Relaxed structures from a DFT study of Hg at the Σ7 (321)[-111] symmetric tilt grain boundary in fcc Al

They can include metastable forms and reference structures, such as a clean host or a free molecule. Learned potentials proposed many of the starting structures, and made any amorphous part.

A slab (Al208Hg), relaxed in r2SCAN with the first 28 atoms held:
209
Lattice="9.2253 -4.3147 0 9.2253 8.6294 0 0 0 40.41" pbc="T T F"
Al 3.699 -1.027 18.576
Al 10.617 -1.028 18.576
Al 8.311 3.287 18.576
Al 15.23 3.287 18.576
Al 6.041 -2.307 19.231
Al 3.735 2.008 19.231
Al 10.653 2.007 19.231
Al 8.347 6.322 19.231
Al 5.866 0.366 19.706
Al 12.784 0.365 19.706
Al 10.478 4.68 19.706
Al 17.397 4.68 19.706
Al 3.16 0.007 20.897
Al 10.079 0.006 20.897
Al 7.773 4.321 20.897
Al 14.691 4.321 20.897
Al 10.193 -2.699 21.047
Al 7.887 1.616 21.047
Al 14.806 1.616 21.047
Al 12.5 5.931 21.047
Al 7.665 -1.25 21.427
Al 5.358 3.065 21.427
Al 12.277 3.064 21.427
Al 9.971 7.379 21.427
Al 5.53 0.361 22.353
Al 12.448 0.361 22.353
Al 10.142 4.676 22.353
Al 17.061 4.675 22.353
Al 3.754 0.064 6.524
Al 10.673 0.064 6.524
Al 8.366 4.379 6.526
Al 15.285 4.379 6.524
Al 5.968 -1.531 6.972
Al 3.662 2.784 6.971
Al 10.58 2.783 6.973
Al 8.274 7.099 6.973
Al 8.315 -3.063 7.524
Al 6.008 1.252 7.522
Al 12.928 1.253 7.522
Al 10.621 5.567 7.524
Al 1.376 -0.306 7.89
Al 8.295 -0.306 7.891
Al 5.987 4.01 7.891
Al 12.908 4.009 7.89
Al 10.598 -1.876 8.521
Al 8.291 2.439 8.522
Al 15.21 2.439 8.522
Al 12.904 6.753 8.521
Al 3.69 0.908 9.126
Al 10.61 0.907 9.126
Al 8.303 5.223 9.127
Al 15.222 5.222 9.126
Al 6.013 -0.64 9.645
Al 12.931 -0.64 9.644
Al 10.624 3.675 9.646
Al 17.544 3.676 9.646
Al 8.317 -2.167 10.159
Al 6.01 2.149 10.158
Al 12.929 2.148 10.158
Al 10.623 6.463 10.159
Al 1.389 0.578 10.659
Al 8.309 0.578 10.659
Al 6.001 4.892 10.659
Al 12.921 4.894 10.658
Al 3.713 -0.957 11.199
Al 10.632 -0.957 11.199
Al 8.325 3.357 11.2
Al 15.245 3.358 11.2
Al 6.013 -2.486 11.765
Al 3.707 1.829 11.764
Al 10.625 1.828 11.765
Al 8.319 6.143 11.765
Al 6.015 0.297 12.296
Al 12.934 0.296 12.297
Al 10.628 4.611 12.297
Al 17.547 4.611 12.297
Al 8.321 -1.246 12.822
Al 6.015 3.068 12.822
Al 12.934 3.068 12.822
Al 10.627 7.383 12.822
Al 10.622 -2.795 13.339
Al 8.316 1.519 13.34
Al 15.236 1.519 13.339
Al 12.929 5.833 13.339
Al 3.701 -0.022 13.886
Al 10.62 -0.021 13.887
Al 8.313 4.292 13.886
Al 15.232 4.293 13.887
Al 6.008 -1.553 14.426
Al 3.702 2.762 14.425
Al 10.62 2.762 14.426
Al 8.315 7.076 14.426
Al 8.299 -3.091 14.959
Al 5.993 1.224 14.96
Al 12.912 1.224 14.959
Al 10.605 5.538 14.959
Al 1.398 -0.317 15.502
Al 8.317 -0.317 15.503
Al 6.011 3.998 15.503
Al 12.929 3.998 15.502
Al 10.612 -1.895 15.998
Al 8.305 2.42 15.998
Al 15.225 2.42 15.998
Al 12.917 6.734 15.998
Al 3.677 0.922 16.573
Al 10.596 0.921 16.573
Al 8.291 5.236 16.571
Al 15.209 5.235 16.571
Al 6.022 -0.602 17.06
Al 12.941 -0.601 17.06
Al 10.634 3.713 17.06
Al 17.554 3.713 17.06
Al 8.306 -2.164 17.616
Al 6 2.152 17.617
Al 12.919 2.152 17.616
Al 10.612 6.466 17.616
Al 1.403 0.542 18.349
Al 8.322 0.542 18.346
Al 6.016 4.857 18.348
Al 12.935 4.857 18.344
Al 5.525 -2.399 22.801
Al 3.218 1.914 22.8
Al 10.138 1.915 22.801
Al 7.83 6.229 22.802
Al 3.208 -0.96 23.375
Al 10.127 -0.96 23.375
Al 7.821 3.354 23.374
Al 14.739 3.354 23.373
Al 0.938 0.595 23.799
Al 7.858 0.595 23.795
Al 5.549 4.909 23.798
Al 12.47 4.91 23.795
Al 7.842 -2.138 24.384
Al 5.536 2.177 24.384
Al 12.453 2.177 24.384
Al 10.148 6.49 24.387
Al 12.455 -0.604 24.95
Al 5.538 -0.602 24.956
Al 10.146 3.711 24.957
Al 17.067 3.712 24.955
Al 3.235 0.931 25.451
Al 10.15 0.929 25.456
Al 7.845 5.243 25.456
Al 14.766 5.246 25.452
Al 10.157 -1.86 25.998
Al 7.849 2.453 26.002
Al 14.767 2.454 26
Al 12.464 6.769 25.998
Al 0.944 -0.303 26.527
Al 7.862 -0.304 26.524
Al 5.555 4.006 26.523
Al 12.473 4.012 26.517
Al 7.857 -3.078 27.065
Al 5.551 1.231 27.07
Al 12.463 1.233 27.059
Al 10.161 5.548 27.07
Al 5.564 -1.542 27.61
Al 3.254 2.77 27.595
Al 10.166 2.768 27.613
Al 7.869 7.087 27.6
Al 3.262 -0.005 28.122
Al 10.179 -0.002 28.132
Al 7.87 4.312 28.132
Al 14.792 4.32 28.12
Al 14.789 1.526 28.648
Al 10.176 -2.777 28.656
Al 7.867 1.529 28.662
Al 12.484 5.843 28.66
Al 7.88 -1.251 29.216
Al 5.569 3.06 29.219
Al 12.484 3.072 29.187
Al 10.185 7.377 29.215
Al 12.476 0.275 29.74
Al 5.564 0.284 29.771
Al 10.168 4.593 29.764
Al 17.095 4.604 29.754
Al 3.261 1.832 30.244
Al 5.562 -2.466 30.271
Al 10.17 1.838 30.292
Al 7.868 6.166 30.261
Al 3.268 -0.944 30.776
Al 10.178 -0.924 30.8
Al 7.863 3.374 30.79
Al 14.805 3.381 30.752
Al 0.953 0.615 31.291
Al 7.873 0.608 31.31
Al 5.551 4.92 31.3
Al 12.474 4.927 31.303
Al 12.484 2.163 31.798
Al 7.844 -2.179 31.901
Al 5.543 2.126 31.919
Al 10.155 6.457 31.892
Al 12.462 -0.668 32.438
Al 5.547 -0.622 32.546
Al 10.145 3.721 32.505
Al 17.112 3.729 32.511
Al 3.265 0.923 32.894
Al 14.775 5.249 32.915
Al 7.873 5.273 32.903
Al 10.219 0.973 33.021
Al 14.835 2.523 33.393
Al 10.141 -1.855 33.454
Al 7.847 2.474 33.468
Al 12.442 6.761 33.463
Al 1.021 -0.255 33.901
Al 7.935 -0.255 33.9
Al 12.514 4.015 33.932
Al 5.637 4.063 33.915
Hg 12.561 1.243 34.655

A slab (Al208Hg), relaxed in r2SCAN with the first 28 atoms held:
209
Lattice="9.2253 -4.3147 0 9.2253 8.6294 0 0 0 40.41" pbc="T T F"
Al 3.699 -1.027 18.576
Al 10.617 -1.028 18.576
Al 8.311 3.287 18.576
Al 15.23 3.287 18.576
Al 6.041 -2.307 19.231
Al 3.735 2.008 19.231
Al 10.653 2.007 19.231
Al 8.347 6.322 19.231
Al 5.866 0.366 19.706
Al 12.784 0.365 19.706
Al 10.478 4.68 19.706
Al 17.397 4.68 19.706
Al 3.16 0.007 20.897
Al 10.079 0.006 20.897
Al 7.773 4.321 20.897
Al 14.691 4.321 20.897
Al 10.193 -2.699 21.047
Al 7.887 1.616 21.047
Al 14.806 1.616 21.047
Al 12.5 5.931 21.047
Al 7.665 -1.25 21.427
Al 5.358 3.065 21.427
Al 12.277 3.064 21.427
Al 9.971 7.379 21.427
Al 5.53 0.361 22.353
Al 12.448 0.361 22.353
Al 10.142 4.676 22.353
Al 17.061 4.675 22.353
Al 3.751 0.065 6.526
Al 10.671 0.065 6.524
Al 8.363 4.38 6.525
Al 15.282 4.381 6.527
Al 5.966 -1.529 6.973
Al 3.659 2.785 6.974
Al 10.578 2.785 6.973
Al 8.271 7.099 6.974
Al 8.312 -3.062 7.524
Al 6.006 1.253 7.523
Al 12.925 1.253 7.525
Al 10.618 5.568 7.524
Al 1.374 -0.305 7.89
Al 8.293 -0.304 7.89
Al 5.986 4.01 7.892
Al 12.905 4.01 7.893
Al 10.595 -1.875 8.522
Al 8.289 2.44 8.521
Al 15.208 2.44 8.523
Al 12.901 6.754 8.522
Al 3.688 0.909 9.127
Al 10.607 0.908 9.127
Al 8.301 5.222 9.127
Al 15.22 5.224 9.128
Al 6.01 -0.638 9.645
Al 12.929 -0.639 9.647
Al 10.622 3.676 9.646
Al 17.542 3.676 9.646
Al 8.315 -2.165 10.159
Al 6.008 2.149 10.158
Al 12.927 2.148 10.16
Al 10.621 6.464 10.159
Al 1.387 0.579 10.66
Al 8.307 0.579 10.659
Al 6 4.893 10.659
Al 12.919 4.894 10.66
Al 3.711 -0.956 11.2
Al 10.63 -0.956 11.201
Al 8.324 3.358 11.2
Al 15.243 3.358 11.2
Al 6.012 -2.485 11.765
Al 3.706 1.829 11.765
Al 10.624 1.829 11.765
Al 8.317 6.143 11.765
Al 6.014 0.298 12.296
Al 12.933 0.298 12.297
Al 10.627 4.612 12.297
Al 17.545 4.612 12.298
Al 8.319 -1.246 12.823
Al 6.015 3.069 12.822
Al 12.932 3.068 12.823
Al 10.626 7.383 12.823
Al 10.621 -2.795 13.339
Al 8.315 1.52 13.34
Al 15.234 1.52 13.34
Al 12.928 5.835 13.34
Al 3.7 -0.021 13.886
Al 10.618 -0.021 13.887
Al 8.312 4.293 13.886
Al 15.231 4.293 13.887
Al 6.007 -1.551 14.427
Al 3.701 2.763 14.426
Al 10.62 2.762 14.427
Al 8.313 7.077 14.426
Al 8.298 -3.09 14.959
Al 5.992 1.224 14.96
Al 12.911 1.225 14.96
Al 10.604 5.539 14.96
Al 1.397 -0.316 15.501
Al 8.316 -0.316 15.503
Al 6.01 3.998 15.502
Al 12.928 3.998 15.503
Al 10.611 -1.894 15.998
Al 8.304 2.42 15.997
Al 15.224 2.419 15.999
Al 12.916 6.735 15.998
Al 3.676 0.922 16.572
Al 10.596 0.921 16.574
Al 8.29 5.236 16.572
Al 15.209 5.236 16.572
Al 6.023 -0.6 17.061
Al 12.941 -0.6 17.061
Al 10.634 3.714 17.061
Al 17.553 3.713 17.06
Al 8.306 -2.162 17.616
Al 6.001 2.152 17.616
Al 12.92 2.152 17.617
Al 10.611 6.466 17.616
Al 1.404 0.543 18.347
Al 8.323 0.543 18.347
Al 6.016 4.857 18.346
Al 12.935 4.856 18.347
Al 5.524 -2.4 22.8
Al 3.219 1.914 22.802
Al 10.136 1.916 22.798
Al 7.83 6.229 22.8
Al 3.208 -0.96 23.376
Al 10.126 -0.961 23.373
Al 7.819 3.353 23.373
Al 14.739 3.354 23.374
Al 0.938 0.595 23.798
Al 7.856 0.596 23.798
Al 5.549 4.909 23.795
Al 12.469 4.91 23.796
Al 7.84 -2.138 24.384
Al 5.535 2.179 24.385
Al 12.452 2.178 24.384
Al 10.146 6.493 24.38
Al 10.146 3.712 24.948
Al 5.537 -0.6 24.955
Al 12.454 -0.602 24.955
Al 17.066 3.712 24.954
Al 10.15 0.931 25.449
Al 3.232 0.932 25.456
Al 7.841 5.245 25.451
Al 14.763 5.246 25.455
Al 10.155 -1.861 25.996
Al 7.849 2.455 26.001
Al 14.766 2.456 25.999
Al 12.462 6.773 25.999
Al 0.94 -0.302 26.523
Al 7.86 -0.306 26.526
Al 5.552 4.011 26.527
Al 12.472 4.011 26.523
Al 7.852 -3.079 27.071
Al 5.544 1.235 27.066
Al 12.464 1.237 27.064
Al 10.155 5.555 27.051
Al 5.558 -1.54 27.609
Al 3.251 2.774 27.605
Al 10.169 2.772 27.595
Al 7.858 7.091 27.603
Al 3.257 0.001 28.13
Al 10.176 -0.005 28.119
Al 7.864 4.313 28.125
Al 14.784 4.318 28.129
Al 10.172 -2.786 28.656
Al 7.86 1.528 28.652
Al 14.777 1.534 28.658
Al 12.479 5.845 28.66
Al 7.875 -1.246 29.221
Al 5.562 3.063 29.215
Al 12.483 3.066 29.218
Al 10.179 7.383 29.212
Al 10.161 4.61 29.716
Al 5.555 0.287 29.768
Al 12.47 0.284 29.762
Al 17.076 4.603 29.767
Al 10.169 1.834 30.236
Al 5.558 -2.461 30.27
Al 3.26 1.85 30.27
Al 7.857 6.169 30.259
Al 3.261 -0.939 30.78
Al 10.178 -0.945 30.774
Al 7.848 3.37 30.771
Al 14.78 3.382 30.786
Al 0.939 0.613 31.296
Al 7.86 0.623 31.313
Al 5.548 4.927 31.297
Al 12.467 4.932 31.306
Al 7.839 -2.176 31.904
Al 5.557 2.137 31.925
Al 12.451 2.143 31.907
Al 10.149 6.473 31.884
Al 10.129 3.73 32.332
Al 5.545 -0.61 32.539
Al 12.472 -0.615 32.525
Al 17.074 3.714 32.534
Al 3.26 0.946 32.9
Al 10.189 0.918 32.882
Al 7.871 5.271 32.892
Al 14.784 5.265 32.923
Al 10.137 -1.849 33.453
Al 7.855 2.504 33.549
Al 14.748 2.488 33.454
Al 12.44 6.792 33.456
Al 1.004 -0.246 33.9
Al 7.926 -0.248 33.904
Al 5.619 4.09 33.902
Al 12.527 4.066 33.942
Hg 10.267 2.953 35.103
